Relaxed structures: GaN/Al0.25Ga0.75N on AlN(0001)

Each layer is strained to the substrate's lattice, and an alloy is one quasirandom cell.

A superlattice of the two layers (Al6Ga42N48), relaxed in r2SCAN:
96
Lattice="6.204 0 0 -3.102 5.3728 0 0 0 31.2814" pbc="T T T"
N 0 3.578 0.591
N 1.548 0.897 0.652
N 4.656 0.897 0.654
N 3.102 3.582 0.661
Ga 0 1.8 1.324
Ga 3.102 1.789 1.329
Ga -1.542 4.473 1.318
Ga 1.542 4.473 1.318
N 0 1.794 3.266
N 3.102 1.79 3.269
N -1.547 4.476 3.262
N 1.547 4.476 3.262
Ga 1.55 0.894 3.945
Ga 4.654 0.894 3.944
Ga 3.102 3.583 3.941
Ga 0 3.582 3.952
N 1.551 0.894 5.888
N 4.654 0.894 5.888
N 0 3.582 5.893
N 3.102 3.582 5.885
Ga 0 1.79 6.57
Ga 3.102 1.791 6.567
Ga -1.552 4.477 6.57
Ga 1.552 4.477 6.57
N 0 1.79 8.513
N 3.102 1.791 8.511
N -1.552 4.476 8.513
N 1.552 4.477 8.513
Ga 1.552 0.895 9.192
Ga 4.652 0.895 9.192
Ga 0 3.581 9.192
Ga 3.102 3.581 9.195
N 1.552 0.895 11.135
N 4.652 0.895 11.136
N 0 3.582 11.135
N 3.102 3.581 11.14
Ga 0 1.79 11.812
Ga 3.102 1.789 11.82
Ga -1.55 4.478 11.817
Ga 1.55 4.477 11.817
N 0 1.79 13.753
N 3.101 1.787 13.766
N -1.549 4.479 13.761
N 1.548 4.478 13.761
Ga 1.546 0.896 14.446
Ga 4.657 0.896 14.444
Ga 0 3.578 14.442
Ga 3.102 3.583 14.433
N 1.513 0.913 16.397
N 4.69 0.913 16.393
N -0.001 3.541 16.388
N 3.102 3.585 16.37
Al -0.002 1.793 17.044
Ga 3.103 1.79 17.037
Ga 1.548 4.476 17.049
Ga -1.549 4.475 17.054
N -0.004 1.83 18.939
N 3.103 1.793 18.969
N -1.521 4.457 19.001
N 1.518 4.459 18.991
Ga 1.544 0.901 19.631
Ga 4.657 0.898 19.641
Al 0.002 3.576 19.623
Ga 3.098 3.581 19.655
N 0.035 3.599 21.509
N 1.584 0.918 21.569
N 4.621 0.878 21.59
N 3.069 3.562 21.602
Ga 0 1.798 22.211
Al 3.104 1.79 22.213
Ga -1.542 4.475 22.209
Al 1.544 4.476 22.197
N 0 1.794 24.142
N 3.102 1.787 24.097
N -1.546 4.478 24.147
N 1.544 4.478 24.084
Ga 1.554 0.9 24.813
Ga 4.65 0.891 24.801
Ga 0.007 3.584 24.814
Ga 3.093 3.581 24.786
N 3.099 3.585 26.726
N 1.517 0.915 26.759
N 4.688 0.912 26.751
N 0.003 3.545 26.753
Al -0.001 1.794 27.399
Ga 3.103 1.791 27.401
Ga -1.549 4.476 27.408
Ga 1.549 4.478 27.415
N -0.001 1.832 29.292
N 3.103 1.793 29.333
N -1.518 4.459 29.353
N 1.518 4.459 29.357
Ga 1.542 0.9 29.993
Ga 4.662 0.901 29.996
Al 0 3.575 29.984
Ga 3.103 3.584 30.007

A superlattice of the two layers (Al7Ga41N48), relaxed in r2SCAN:
96
Lattice="6.204 0 0 -3.102 5.3728 0 0 0 31.2814" pbc="T T T"
N 3.103 1.791 0.597
N 1.548 4.476 0.59
N 0.001 1.795 0.654
N -1.546 4.477 0.65
Ga 1.56 0.9 1.314
Ga 4.647 0.891 1.303
Ga 0.009 3.588 1.321
Ga 3.095 3.579 1.3
N 4.651 0.893 3.249
N 3.099 3.581 3.248
N 1.554 0.897 3.256
N 0.003 3.584 3.26
Ga -0.001 1.789 3.931
Ga 3.103 1.792 3.935
Ga -1.553 4.477 3.931
Ga 1.553 4.478 3.938
N -0.001 1.79 5.877
N 3.102 1.791 5.88
N -1.553 4.477 5.877
N 1.551 4.477 5.882
Ga 1.55 0.895 6.559
Ga 4.653 0.896 6.562
Ga -0.001 3.581 6.559
Ga 3.102 3.581 6.562
N 1.55 0.895 8.504
N 4.651 0.895 8.507
N -0.001 3.581 8.504
N 3.101 3.581 8.507
Ga -0.001 1.79 9.185
Ga 3.1 1.79 9.188
Ga -1.552 4.477 9.186
Ga 1.549 4.476 9.186
N -0.001 1.79 11.13
N 3.1 1.789 11.135
N -1.552 4.477 11.13
N 1.549 4.476 11.13
Ga 1.548 0.894 11.815
Ga 4.653 0.894 11.812
Ga -0.002 3.581 11.81
Ga 3.101 3.583 11.812
N 1.547 0.893 13.762
N 4.655 0.893 13.758
N -0.002 3.581 13.754
N 3.101 3.584 13.757
Ga -0.002 1.793 14.446
Ga 3.102 1.791 14.428
Ga -1.551 4.474 14.445
Ga 1.548 4.475 14.44
N -0.003 1.828 16.397
N 3.103 1.792 16.365
N -1.52 4.455 16.397
N 1.518 4.458 16.388
Ga 1.552 0.896 17.045
Al 0.002 3.583 17.036
Ga 4.65 0.892 17.055
Ga 3.098 3.58 17.056
N 0.037 3.603 18.923
N 1.588 0.916 18.984
N 4.619 0.877 19.005
N 3.07 3.562 19.009
Ga 0.001 1.799 19.62
Al 3.105 1.791 19.628
Ga -1.542 4.474 19.624
Al 1.546 4.476 19.614
N 3.103 1.789 21.514
N 1.546 4.478 21.502
N 0.001 1.794 21.554
N -1.545 4.478 21.563
Ga 1.554 0.901 22.229
Ga 4.651 0.892 22.216
Ga 0.009 3.584 22.231
Ga 3.095 3.581 22.206
N 3.1 3.585 24.146
N 1.516 0.915 24.179
N 4.689 0.913 24.168
N 0.003 3.544 24.174
Al -0.002 1.793 24.823
Ga 3.104 1.791 24.82
Ga -1.549 4.476 24.83
Ga 1.55 4.479 24.832
N -0.004 1.83 26.72
N 3.104 1.793 26.752
N -1.521 4.457 26.779
N 1.519 4.46 26.774
Ga 1.545 0.901 27.414
Ga 4.658 0.898 27.426
Al 0.002 3.576 27.404
Ga 3.099 3.582 27.436
N 0.037 3.599 29.293
N 1.584 0.918 29.354
N 4.622 0.879 29.377
N 3.07 3.563 29.383
Ga 0.001 1.8 30
Al 3.105 1.792 29.995
Ga -1.541 4.474 29.993
Al 1.546 4.475 29.983
